Relaxed crystal structures

Na2Pb(BO3)2 (R-3), relaxed in r2SCAN:
{"group": "R-3", "cell": {"a": 5.035, "c": 17.042}, "sites": [["Na", "6c", 0, 0, 0.1898], ["Pb", "3a", 0, 0, 0], ["B", "6c", 0, 0, 0.4086], ["O", "18f", 0.0419, 0.2926, 0.5883]]}
